Relaxed crystal structures

RbBa2Nb3O10 (Amm2), relaxed in r2SCAN:
{"group": "Amm2", "cell": {"a": 4.006, "b": 4.021, "c": 28.883}, "sites": [["Rb", "2b", 0.5, 0, 0.5753], ["Ba", "2b", 0.5, 0, 0.7279], ["Ba", "2b", 0.5, 0, 0.4296], ["Nb", "2a", 0, 0, 0.0047], ["Nb", "2a", 0, 0, 0.1474], ["Nb", "2a", 0, 0, 0.8524], ["O", "2b", 0.5, 0, 0.0023], ["O", "2a", 0, 0, 0.5023], ["O", "2a", 0, 0, 0.0731], ["O", "2b", 0.5, 0, 0.1473], ["O", "2a", 0, 0, 0.6468], ["O", "2a", 0, 0, 0.212], ["O", "2a", 0, 0, 0.9358], ["O", "2b", 0.5, 0, 0.8626], ["O", "2a", 0, 0, 0.3635], ["O", "2a", 0, 0, 0.7907]]}

RbBa2Nb3O10 (P1), relaxed in r2SCAN:
{"group": "P1", "cell": {"a": 4.005, "b": 4.07, "c": 14.528, "alpha": 98.07, "beta": 89.75, "gamma": 89.9}, "sites": [["Rb", "1a", 0.5, 0.5753, 0.1506], ["Ba", "1a", 0.507, 0.7343, 0.4565], ["Ba", "1a", 0.5028, 0.4298, 0.8591], ["Nb", "1a", 0.0068, 0.0193, 0.0092], ["Nb", "1a", 0.0095, 0.1652, 0.2947], ["Nb", "1a", 0.0049, 0.8667, 0.7058], ["O", "1a", 0.4955, 0.9851, 0.0042], ["O", "1a", 0.9968, 0.4834, 0.0041], ["O", "1a", 0.993, 0.06, 0.1459], ["O", "1a", 0.4902, 0.1303, 0.2937], ["O", "1a", 0.9916, 0.63, 0.294], ["O", "1a", 0.9826, 0.1954, 0.424], ["O", "1a", 0.9979, 0.9198, 0.8709], ["O", "1a", 0.502, 0.8487, 0.726], ["O", "1a", 1.0026, 0.3447, 0.7268], ["O", "1a", 1.005, 0.784, 0.5817]]}

RbBa2Nb3O10 (P1), relaxed in PBEsol:
{"group": "P1", "cell": {"a": 3.991, "b": 4.035, "c": 14.408, "alpha": 98.07, "beta": 89.61, "gamma": 89.91}, "sites": [["Rb", "1a", 0.5, 0.5753, 0.1506], ["Ba", "1a", 0.5125, 0.7343, 0.4567], ["Ba", "1a", 0.5049, 0.429, 0.8583], ["Nb", "1a", 0.006, 0.0156, 0.0085], ["Nb", "1a", 0.0097, 0.1628, 0.2955], ["Nb", "1a", 0.008, 0.862, 0.7059], ["O", "1a", 0.4977, 0.9864, 0.0034], ["O", "1a", 0.9981, 0.488, 0.0034], ["O", "1a", 0.9929, 0.0619, 0.1461], ["O", "1a", 0.4902, 0.1325, 0.2945], ["O", "1a", 0.9895, 0.6349, 0.2942], ["O", "1a", 0.9772, 0.1987, 0.4259], ["O", "1a", 1.0007, 0.9217, 0.8693], ["O", "1a", 0.5058, 0.8512, 0.7259], ["O", "1a", 0.0063, 0.35, 0.727], ["O", "1a", 0.0099, 0.7837, 0.5804]]}

CsBa2Ta3O10 (Amm2), relaxed in r2SCAN:
{"group": "Amm2", "cell": {"a": 4.024, "b": 4.037, "c": 29.043}, "sites": [["Cs", "2b", 0.5, 0, 0.5753], ["Ba", "2b", 0.5, 0, 0.7336], ["Ba", "2b", 0.5, 0, 0.4284], ["Ta", "2a", 0, 0, 0.0027], ["Ta", "2a", 0, 0, 0.151], ["Ta", "2a", 0, 0, 0.8542], ["O", "2b", 0.5, 0, -0.0015], ["O", "2a", 0, 0, 0.4986], ["O", "2a", 0, 0, 0.0698], ["O", "2b", 0.5, 0, 0.1501], ["O", "2a", 0, 0, 0.6496], ["O", "2a", 0, 0, 0.2143], ["O", "2a", 0, 0, 0.9325], ["O", "2b", 0.5, 0, 0.8618], ["O", "2a", 0, 0, 0.3631], ["O", "2a", 0, 0, 0.7917]]}

RbBa2Nb3O10 (Cm), relaxed in r2SCAN:
{"group": "Cm", "cell": {"a": 5.708, "b": 5.68, "c": 15.33, "beta": 105.3}, "sites": [["Rb", "2a", 0.573, 0, 0.146], ["Ba", "2a", 0.7915, 0, 0.4371], ["Ba", "2a", 0.3665, 0, 0.8595], ["Nb", "2a", -0.0147, 0, 0.0078], ["Nb", "2a", 0.1861, 0, 0.2847], ["Nb", "2a", 0.7471, 0, 0.7072], ["O", "4b", 0.2112, 0.2495, 0.0056], ["O", "2a", 0.0613, 0, 0.1451], ["O", "4b", 0.4128, 0.2488, 0.287], ["O", "2a", 0.2422, 0, 0.4128], ["O", "2a", 0.8715, 0, 0.8767], ["O", "4b", 0.0262, 0.2499, 0.7316], ["O", "2a", 0.6714, 0, 0.5882]]}

RbBa2Nb3O10 (Cmcm), relaxed in r2SCAN:
{"group": "Cmcm", "cell": {"a": 4.036, "b": 28.647, "c": 8.004}, "sites": [["Ba", "4c", 0, 0.7316, 0.25], ["Rb", "4c", 0, 0.5726, 0.25], ["Ba", "4c", 0, 0.4263, 0.25], ["Nb", "4a", 0, 0, 0], ["Nb", "8f", 0, 0.1481, 0.0018], ["O", "4b", 0, 0.5, 0], ["O", "4c", 0, 1, 0.25], ["O", "8f", 0, 0.0692, 0.9887], ["O", "8f", 0, 0.6425, 0.9995], ["O", "4c", 0, 0.1413, 0.25], ["O", "4c", 0, 0.8559, 0.25], ["O", "8f", 0, 0.2116, 0.0228]]}
